Relaxed surfaces of Rh3Pb2S2 (R-3m)

Miller indices refer to the conventional cell with roughly a = 5.8 Å, c = 13.9 Å. A slab's termination, or an adsorbate's site, needn't be the most stable one. Unless it was free, the lattice is the bulk crystal's, which may come from another functional.

A (0001) slab with S added as an adsorbate (4 Pb, 6 Rh and 5 S atoms), relaxed in RPBE with the first 8 atoms held:
15
Lattice="5.843 0 0 -2.9215 5.0602 0 0 0 23.225" pbc="T T F"
Pb 0 0 6.072
S 0 3.373 6.689
Rh 0 1.682 8.359
Rh -1.465 4.219 8.359
Rh 1.465 4.219 8.359
Pb 2.922 1.687 8.66
S 0 0 9.976
Pb 0 3.373 10.749
S 2.919 1.685 11.52
Pb 0 0 12.882
Rh -1.438 2.543 13.289
Rh 1.431 2.545 13.289
Rh -0.002 5.027 13.289
S 2.917 1.684 14.805
S -0.004 3.371 14.846

A (0001) slab (4 Pb, 6 Rh and 4 S atoms), relaxed in RPBE with the first 8 atoms held:
14
Lattice="5.843 0 0 -2.9215 5.0602 0 0 0 23.225" pbc="T T F"
Pb 0 0 6.072
S 0 3.373 6.689
Rh 0 1.682 8.359
Rh -1.465 4.219 8.359
Rh 1.465 4.219 8.359
Pb 2.922 1.687 8.66
S 0 0 9.976
Pb 0 3.373 10.749
S 2.92 1.686 11.501
Rh -1.42 2.553 13.017
Rh 1.419 2.553 13.019
Rh -0.001 5.012 13.019
Pb 5.842 0 13.262
S -0.002 3.373 14.683
